Relaxed structures from a DFT study of an N vacancy in a stack of amorphous Al2O3 between TaN(001) electrodes with 4.8 more O per nm²

They can include metastable forms and reference structures, such as a clean host or a free molecule. Learned potentials proposed many of the starting structures, and made any amorphous part.

A periodic cell (Al74N64O123Ta65), relaxed in r2SCAN:
326
Lattice="11.2093 0 0 0 11.2093 0 0.498 0.6534 28.3626" pbc="T T T"
N 0.65 0.15 0.098
Ta 2.839 0.57 0.119
N 9.155 1.938 0.126
N 2.333 2.754 0.111
N 6.587 3.647 0.109
N 10.841 4.496 0.084
N 3.946 5.327 0.098
N 5.593 7.899 0.07
Ta 7.817 8.291 0.079
N 9.961 8.866 0.057
N 3.136 9.609 0.129
Ta 5.28 10.141 0.132
Ta 0.968 9.125 0.178
N 7.446 10.534 0.196
Ta 9.673 11.03 0.21
Ta 8.298 6.279 1.972
N 0.27 2.4 2.079
N 4.556 3.116 2.053
N 8.688 4.067 2.09
Ta 1.328 7.201 2.129
Ta 0.356 0.246 2.228
N 2.652 0.573 2.221
Ta 4.906 0.948 2.182
N 7.072 1.543 2.231
N 1.713 4.959 2.163
N 6.096 5.835 2.206
N 3.582 7.401 2.194
Ta 5.818 7.953 2.208
Ta 10.02 8.702 2.196
Ta 9.25 1.903 2.322
Ta 2.401 2.839 2.293
Ta 6.597 3.763 2.329
Ta 10.767 4.403 2.299
Ta 3.915 5.219 2.321
N 10.45 6.582 2.323
Ta 2.924 9.457 2.283
N 5.053 9.961 2.33
Ta 7.23 10.523 2.349
N 7.922 8.425 2.401
N 0.809 9.352 2.45
N 9.434 10.862 2.363
N 8.343 6.195 4.234
Ta 2.634 0.724 4.316
Ta 11.157 2.278 4.294
Ta 4.242 3.248 4.283
N 1.298 6.955 4.347
Ta 8.616 4.109 4.353
Ta 1.924 4.874 4.372
Ta 3.36 7.597 4.431
N 3.169 9.812 4.421
Ta 5.364 10.159 4.436
N 0.554 0.118 4.514
N 4.758 1.086 4.474
Ta 6.943 1.312 4.485
N 2.052 2.764 4.528
N 6.447 3.506 4.471
N 10.853 4.49 4.516
N 4.02 5.489 4.519
Ta 6.191 5.752 4.514
N 5.595 7.944 4.506
N 9.991 8.852 4.457
N 7.577 10.364 4.475
Ta 9.593 11.12 4.46
N 9 1.991 4.624
Ta 10.402 6.68 4.631
Ta 7.791 8.207 4.611
Ta 1.006 9.155 4.636
N 0.124 2.372 6.55
N 4.376 3.033 6.462
N 7.038 1.586 6.577
Ta 6.378 3.753 6.626
N 8.641 4.082 6.631
N 1.803 5.04 6.557
Ta 8.172 6.221 6.56
Ta 1.212 7.174 6.601
Ta 10.042 8.675 6.649
Ta 2.89 9.582 6.556
Ta 7.219 10.572 6.586
N 9.431 10.889 6.624
Ta 0.366 0.304 6.745
N 2.632 0.624 6.659
Ta 2.266 2.889 6.715
Ta 4.01 5.215 6.686
N 3.466 7.455 6.656
N 5.032 10.093 6.65
Ta 4.921 0.981 6.785
Ta 10.886 4.42 6.814
N 6.055 5.888 6.825
N 10.307 6.519 6.849
Ta 5.649 8.05 6.812
N 7.844 8.421 6.825
Ta 9.172 1.944 6.94
N 0.812 9.361 6.864
Ta 6.845 1.415 8.733
Ta 4.354 3.265 8.732
N 6.496 3.638 8.814
Ta 1.611 4.858 8.78
N 3.942 5.396 8.841
N 8.174 6.204 8.821
N 1.299 7.082 8.784
N 9.942 8.782 8.818
N 2.979 9.666 8.767
N 7.328 10.534 8.772
Ta 9.638 11.004 8.779
N 4.624 0.994 8.934
N 2.172 2.729 8.874
Ta 8.615 4.039 8.914
Ta 3.576 7.524 8.937
Ta 5.164 9.964 8.892
Ta 2.446 0.622 8.951
Ta 11.29 2.436 8.953
N 10.695 4.493 9.027
N 0.444 11.403 8.981
Ta 10.398 6.609 9.079
N 5.681 7.806 9.109
Ta 7.675 8.453 9.056
Ta 0.88 9.17 9.127
Ta 6.066 5.671 9.33
O 6.576 1.348 10.746
O 4.168 2.989 10.814
O 8.615 3.62 10.78
O 3.338 7.426 10.763
O 2.728 0.705 10.87
Al 4.688 1.105 10.947
O 11.15 2.387 10.855
O 1.744 4.905 10.899
O 7.959 8.786 10.882
O 0.833 9.24 10.926
O 4.942 10.289 10.897
O 9.627 11.209 10.862
O 10.511 6.476 10.959
O 6.147 5.353 11.127
Al 2.852 3.748 11.746
Al 8.847 9.924 11.841
Al 10.634 1.09 11.889
Al 0.628 5.888 11.928
Al 7.727 1.665 12.046
Al 9.624 3.829 12.228
Al 3.264 6.835 12.39
Al 4.268 9.61 12.383
O 4.409 1.013 12.731
O 9.383 2.11 12.711
Al 6.7 4.685 12.706
O 1.509 7.242 12.725
Al 0.93 9.149 12.715
Al 2.467 0.744 12.754
O 6.619 2.851 12.848
O 3.447 5.1 12.834
O 10.156 9.249 12.809
O 2.608 9.982 12.785
O 7.883 11.166 12.756
O 2.085 2.628 12.892
O 11.168 4.524 12.934
O 4.536 7.897 12.936
O 0.585 0.307 12.985
O 8.46 4.888 13.063
O 7.071 7.092 13.189
Al 5.456 1.931 13.835
Al 6.049 8.318 13.884
Al 8.453 6.415 13.958
O 5.183 9.961 13.957
O 5.742 4.915 14.195
Al 0.756 3.562 14.28
O 10.029 7.097 14.435
Al 3.976 4.569 14.486
O 7.893 9.171 14.541
Al 7.929 11.028 14.53
Al 9.939 8.99 14.568
O 0.602 9.284 14.647
O 2.691 0.444 14.755
O 4.271 2.773 14.813
O 6.63 1.037 14.851
Al 0.417 11.473 14.877
O 9.729 11.071 14.961
O 0.781 2.008 15.068
O 2.268 4.126 15.164
Al 3.91 10.398 15.163
Al 2.632 2.173 15.48
O 10.64 4.224 15.551
Al 6.056 6.003 15.557
Al 10.775 5.983 15.648
O 4.003 6.103 15.585
O 7.835 6.182 15.572
O 5.831 7.869 15.637
O 1.257 6.522 15.777
O 3.158 8.868 15.77
Al 1.483 8.318 15.868
Al 7.69 8.833 16.32
O 9.6 9.031 16.466
Al 6.324 0.718 16.582
Al 2.555 5.33 16.628
Al 4.254 7.734 16.627
O 7.659 10.687 16.573
O 4.794 11.025 16.601
O 0.372 11.133 16.681
Al 9.715 11.029 16.897
Al 9.746 3.445 16.955
O 8.13 4.062 17.073
O 9.926 6.338 17.149
O 9.651 1.698 17.249
O 2.551 1.867 17.243
O 3.968 4.251 17.346
O 6.098 5.485 17.251
Al 8.088 5.909 17.444
O 0.848 8.38 17.522
O 6.266 2.058 17.571
O 7.59 7.707 17.646
Al 10.336 7.946 17.704
Al 6.531 3.716 17.815
O 1.544 4.313 17.76
Al 1.554 0.495 17.892
O 3.159 6.83 17.865
O 4.971 8.779 17.976
O 2.608 10.43 18.349
Al 4.306 10.428 18.266
Al 2.979 3.248 18.419
O 10.205 3.899 18.672
Al 4.656 5.366 18.67
O 9.594 10.906 18.757
Al 1.848 7.667 18.855
Al 6.357 8.072 18.855
Al 10.008 1.45 18.991
Al 0.507 4.717 19.058
O 0.569 1.299 19.231
O 8.081 5.511 19.257
O 0.598 6.433 19.329
O 9.883 8.228 19.313
O 5.839 4.154 19.386
O 5.595 6.699 19.559
O 7.261 9.309 19.648
O 3.313 4.651 19.703
O 5.103 11.151 19.667
O 3.096 1.998 19.873
Al 9.014 9.676 20.007
Al 9.024 4.259 20.152
O 9.224 2.309 20.357
O 1.574 8.413 20.436
O 0.946 3.79 20.526
Al 6.603 5.485 20.507
Al 1.457 2.084 20.559
Al 11.042 7.636 20.588
Al 6.456 10.505 20.745
Al 4.376 1.156 20.999
O 8.182 10.975 21.065
O 10.074 5.322 21.259
O 7.611 4.245 21.36
Al 3.668 4.357 21.38
O 10.005 9.026 21.477
Al 8.72 1.276 21.706
O 4.975 5.505 21.702
O 5.925 0.659 21.836
O 7.689 6.834 21.805
O 5.884 9.145 21.853
Al 0.613 4.906 21.973
O 3.539 11.054 21.994
O 4.236 2.788 22.069
O 0.591 6.825 22.075
O 1.388 1.429 22.172
Al 1.759 8.184 22.309
O 10.159 0.602 22.538
O 2.367 4.933 22.535
Al 9.089 6.099 22.577
O 3.534 8.143 22.585
O 1.082 9.845 22.663
Al 10.527 10.07 22.744
Al 6.883 8.005 22.82
Al 4.469 9.723 22.805
O 7.719 2.063 22.939
Al 4.372 6.597 22.932
O 11.152 3.561 22.981
Al 7.448 3.792 23.025
Al 2.112 11.216 23.019
Al 11.192 1.849 23.314
Al 6.509 0.783 23.512
O 8.777 4.733 23.694
Al 4.54 3.033 23.83
O 5.831 7.013 23.816
O 9.81 7.159 23.854
O 5.987 4.116 23.955
O 7.803 8.822 24.049
O 5.613 10.335 24.081
O 1.591 7.833 24.329
O 5.136 1.512 24.424
O 3.878 5.713 24.388
O 3.183 10.303 24.379
O 1.075 0.799 24.543
Al 2.305 4.918 24.53
O 10.341 9.784 24.493
O 9.985 2.295 24.637
O 2.885 3.176 24.562
Al 10.228 4.082 24.567
O 0.491 5.243 24.606
Al 11.342 6.94 24.748
O 7.788 11.427 24.673
Al 5.547 5.545 25.06
Al 9.235 8.413 25.086
Al 7.01 9.926 25.28
Al 4.517 11.292 25.337
Al 2.483 8.933 25.367
Al 8.872 1.301 25.526
Al 2.084 1.986 25.57
Al 11.313 10.759 25.592
O 9.557 4.513 26.236
O 10.568 7.582 26.216
O 4.991 4.16 26.313
O 6.472 6.338 26.337
O 3.301 1.015 26.375
O 2.288 5.405 26.353
O 3.781 8.3 26.355
O 8.208 9.133 26.415
O 1.359 9.854 26.396
O 7.737 2.166 26.51
O 0.868 2.826 26.452
O 5.753 10.646 26.476
O 10.096 11.621 26.497
Ta 9.283 4.677 28.008
Ta 4.909 3.859 28.089
Ta 2.32 5.598 28.136
N 8.702 6.758 28.084
Ta 6.677 6.473 28.169
Ta 3.939 8.131 28.22
N 5.387 1.751 28.276
Ta 7.432 2.094 28.335
Ta 0.546 2.929 28.306
Ta 10.712 7.341 28.302
N 1.775 7.627 28.323

A periodic cell (Al74N65O123Ta65), relaxed in r2SCAN:
327
Lattice="11.2093 0 0 0 11.2093 0 0.498 0.6534 28.3626" pbc="T T T"
N 9.957 8.858 0.026
N 0.66 0.154 0.089
Ta 2.853 0.588 0.099
N 9.153 1.955 0.117
N 2.338 2.765 0.097
N 6.61 3.655 0.116
N 10.831 4.506 0.067
N 3.951 5.341 0.086
N 5.608 7.926 0.086
Ta 7.824 8.277 0.055
N 3.14 9.623 0.121
Ta 5.272 10.171 0.113
Ta 0.986 9.13 0.158
N 7.437 10.535 0.204
Ta 9.684 11.027 0.209
N 4.555 3.131 2.016
Ta 8.311 6.298 1.966
Ta 4.888 0.952 2.129
N 0.284 2.381 2.088
N 1.714 4.975 2.116
Ta 1.301 7.215 2.099
Ta 0.357 0.251 2.209
N 2.65 0.591 2.214
N 7.06 1.52 2.247
N 8.691 4.081 2.198
N 6.091 5.856 2.191
N 3.563 7.418 2.188
Ta 5.81 7.973 2.234
Ta 10.077 8.791 2.167
Ta 9.282 1.91 2.302
Ta 2.414 2.848 2.276
Ta 6.566 3.79 2.335
Ta 10.802 4.389 2.272
Ta 3.897 5.247 2.297
N 10.446 6.615 2.306
N 7.959 8.433 2.337
Ta 2.953 9.481 2.279
N 5.072 9.984 2.319
N 0.865 9.376 2.447
Ta 7.246 10.501 2.355
N 9.431 10.895 2.392
Ta 4.263 3.25 4.244
N 8.335 6.323 4.23
Ta 2.651 0.756 4.306
Ta 11.185 2.312 4.306
Ta 1.923 4.884 4.324
N 1.33 6.96 4.327
N 4.777 1.078 4.442
Ta 3.385 7.612 4.434
N 10.015 8.852 4.446
N 3.192 9.834 4.418
Ta 5.383 10.15 4.446
N 0.606 0.123 4.489
Ta 6.931 1.297 4.49
N 8.967 2.059 4.455
N 2.093 2.788 4.548
N 6.446 3.474 4.469
Ta 8.547 4.237 4.478
N 10.821 4.516 4.464
N 4.024 5.466 4.503
Ta 6.2 5.737 4.482
N 5.58 7.923 4.528
Ta 7.723 8.309 4.505
N 7.63 10.427 4.476
Ta 9.663 11.127 4.515
Ta 10.437 6.686 4.648
Ta 1.049 9.147 4.633
N 4.366 3.076 6.429
N 1.845 5.012 6.537
Ta 8.188 6.21 6.537
N 2.63 0.626 6.648
N 7.069 1.565 6.604
Ta 9.246 1.807 6.606
N 0.121 2.464 6.558
Ta 6.396 3.731 6.622
Ta 1.213 7.134 6.595
Ta 10.059 8.66 6.624
Ta 2.918 9.581 6.561
Ta 7.206 10.526 6.582
N 9.439 10.802 6.644
Ta 0.374 0.322 6.71
N 8.659 4.018 6.663
Ta 10.895 4.519 6.739
Ta 4.048 5.22 6.678
N 3.463 7.445 6.663
N 5.025 10.134 6.656
Ta 4.896 1.037 6.785
Ta 2.267 2.858 6.773
N 6.091 5.88 6.781
Ta 5.633 8.06 6.837
N 7.847 8.392 6.769
N 10.295 6.557 6.908
N 0.828 9.351 6.851
Ta 4.342 3.225 8.745
N 7.348 10.556 8.737
Ta 6.781 1.466 8.759
N 9.07 1.91 8.77
N 6.529 3.653 8.804
Ta 1.623 4.833 8.779
N 4 5.387 8.821
N 8.174 6.217 8.822
N 1.332 7.053 8.78
N 9.935 8.814 8.823
N 2.982 9.643 8.757
Ta 9.652 11.07 8.754
Ta 2.46 0.71 8.938
Ta 11.277 2.342 8.942
Ta 8.705 4.037 8.913
N 10.75 4.489 8.926
Ta 3.591 7.532 8.937
Ta 5.18 9.942 8.895
N 0.48 11.351 8.928
N 4.653 0.957 8.954
N 2.173 2.784 8.975
Ta 7.676 8.431 9.046
Ta 10.402 6.706 9.111
N 5.687 7.783 9.127
Ta 0.879 9.107 9.128
Ta 6.097 5.659 9.355
O 6.587 1.344 10.765
O 11.225 2.317 10.832
O 4.191 2.973 10.833
O 8.703 3.914 10.79
O 3.346 7.393 10.764
O 2.735 0.704 10.88
O 1.751 4.891 10.902
O 7.956 8.764 10.876
O 0.845 9.22 10.927
O 4.948 10.283 10.913
O 9.668 11.148 10.869
Al 4.67 1.071 10.969
O 10.518 6.456 10.967
O 6.15 5.336 11.148
Al 2.859 3.729 11.748
Al 8.872 9.884 11.831
Al 10.627 1.071 11.873
Al 0.638 5.867 11.931
Al 7.685 1.595 12.118
Al 9.589 3.878 12.292
Al 3.267 6.814 12.39
Al 4.261 9.596 12.387
O 9.349 2.124 12.624
Al 6.693 4.705 12.747
O 1.512 7.222 12.73
Al 0.931 9.123 12.715
Al 2.452 0.736 12.752
O 4.405 1.002 12.753
O 3.453 5.082 12.843
O 10.165 9.206 12.815
O 2.602 9.972 12.796
O 7.896 11.116 12.771
O 2.086 2.625 12.908
O 6.614 2.845 12.864
O 11.166 4.513 12.943
O 4.528 7.884 12.944
O 0.571 0.306 12.993
O 8.438 4.862 13.188
O 7.039 7.036 13.205
Al 5.442 1.933 13.852
Al 6.04 8.3 13.888
Al 8.439 6.424 14.003
O 5.18 9.946 13.963
O 5.734 4.891 14.237
Al 0.762 3.552 14.283
Al 3.966 4.557 14.504
O 10.027 7.082 14.452
O 7.885 9.123 14.534
Al 9.947 8.974 14.577
Al 7.914 10.978 14.55
O 0.603 9.274 14.653
O 2.671 0.431 14.764
O 6.63 1.02 14.841
O 4.259 2.76 14.835
Al 0.421 11.459 14.879
O 9.721 11.044 14.961
O 0.768 2 15.075
O 2.261 4.123 15.174
Al 3.901 10.39 15.161
Al 2.62 2.159 15.489
O 10.636 4.213 15.554
Al 6.035 6.001 15.582
O 3.997 6.104 15.596
O 7.814 6.233 15.612
Al 10.777 5.97 15.662
O 5.822 7.873 15.654
O 1.255 6.516 15.787
O 3.152 8.864 15.778
Al 1.48 8.312 15.877
Al 7.671 8.778 16.314
O 9.589 9.011 16.467
Al 6.319 0.703 16.576
Al 2.55 5.329 16.639
Al 4.244 7.737 16.643
O 7.642 10.654 16.55
O 4.783 11.023 16.599
O 0.362 11.123 16.685
Al 9.707 11.013 16.896
Al 9.735 3.436 16.952
O 8.122 4.066 17.064
O 9.636 1.688 17.243
O 9.924 6.324 17.161
O 2.537 1.862 17.251
O 3.96 4.245 17.35
O 6.087 5.476 17.268
Al 8.082 5.907 17.465
O 0.84 8.376 17.528
O 6.278 2.047 17.561
O 7.583 7.7 17.679
Al 10.33 7.936 17.71
Al 6.53 3.705 17.819
O 1.536 4.313 17.765
Al 1.542 0.488 17.896
O 3.149 6.829 17.872
O 4.96 8.78 17.991
Al 4.298 10.432 18.269
Al 2.968 3.246 18.424
O 2.599 10.427 18.354
O 10.196 3.886 18.67
Al 4.657 5.355 18.675
O 9.581 10.9 18.753
Al 1.841 7.663 18.859
Al 6.344 8.073 18.873
Al 9.997 1.445 18.986
Al 0.492 4.715 19.058
O 0.556 1.292 19.232
O 8.076 5.497 19.264
O 0.589 6.43 19.332
O 9.874 8.224 19.316
O 5.836 4.139 19.39
O 5.588 6.691 19.565
O 3.31 4.649 19.705
O 7.253 9.315 19.651
O 5.099 11.159 19.664
O 3.088 1.998 19.874
Al 9.006 9.673 20.008
Al 9.019 4.247 20.157
O 9.215 2.304 20.355
O 1.568 8.411 20.437
O 0.939 3.788 20.522
Al 6.598 5.477 20.513
Al 1.447 2.082 20.557
Al 11.035 7.636 20.591
Al 6.451 10.512 20.744
Al 4.372 1.162 20.999
O 8.18 10.974 21.068
O 10.07 5.318 21.254
O 7.608 4.239 21.364
Al 3.665 4.356 21.382
O 10.001 9.025 21.476
Al 8.717 1.274 21.708
O 4.974 5.5 21.704
O 5.923 0.665 21.832
O 7.683 6.832 21.797
O 5.878 9.146 21.845
Al 0.611 4.905 21.971
O 3.536 11.055 21.987
O 4.234 2.788 22.07
O 0.587 6.823 22.074
O 1.385 1.429 22.169
Al 1.757 8.181 22.308
O 10.158 0.601 22.534
O 2.363 4.931 22.532
Al 9.082 6.095 22.569
O 3.533 8.142 22.579
O 1.081 9.844 22.658
Al 10.526 10.07 22.74
Al 6.881 8.007 22.811
Al 4.464 9.724 22.798
O 7.719 2.062 22.94
Al 4.375 6.598 22.931
O 11.149 3.557 22.973
Al 7.446 3.79 23.03
Al 2.109 11.216 23.012
Al 11.19 1.847 23.311
Al 6.508 0.785 23.509
O 8.776 4.733 23.689
Al 4.541 3.038 23.831
O 5.832 7.019 23.814
O 9.806 7.158 23.841
O 5.988 4.121 23.955
O 7.804 8.828 24.034
O 5.612 10.337 24.071
O 1.592 7.83 24.32
O 5.137 1.516 24.42
O 3.88 5.714 24.383
O 3.183 10.303 24.367
O 1.073 0.799 24.537
Al 2.305 4.92 24.526
O 10.341 9.782 24.487
O 9.982 2.297 24.63
O 2.884 3.179 24.56
Al 10.228 4.081 24.556
O 0.49 5.242 24.594
Al 11.34 6.939 24.733
O 7.788 11.429 24.67
Al 5.548 5.552 25.066
Al 9.234 8.411 25.071
Al 7.008 9.927 25.267
Al 4.516 11.295 25.326
Al 2.484 8.934 25.353
Al 8.873 1.302 25.524
Al 2.079 1.988 25.562
Al 11.309 10.759 25.588
O 9.549 4.524 26.216
O 10.567 7.581 26.2
O 5.001 4.175 26.309
O 2.289 5.409 26.342
O 6.47 6.355 26.343
O 3.792 8.312 26.338
O 3.298 1.014 26.36
O 0.862 2.831 26.441
O 8.205 9.126 26.401
O 1.363 9.854 26.381
O 7.743 2.17 26.509
O 5.752 10.648 26.463
O 10.095 11.622 26.489
Ta 9.291 4.675 27.987
Ta 4.923 3.849 28.084
Ta 2.323 5.611 28.125
N 8.714 6.75 28.078
N 5.396 1.764 28.225
Ta 6.684 6.491 28.178
Ta 3.943 8.14 28.199
Ta 7.444 2.097 28.336
Ta 0.544 2.938 28.293
Ta 10.713 7.362 28.286
N 1.784 7.634 28.3
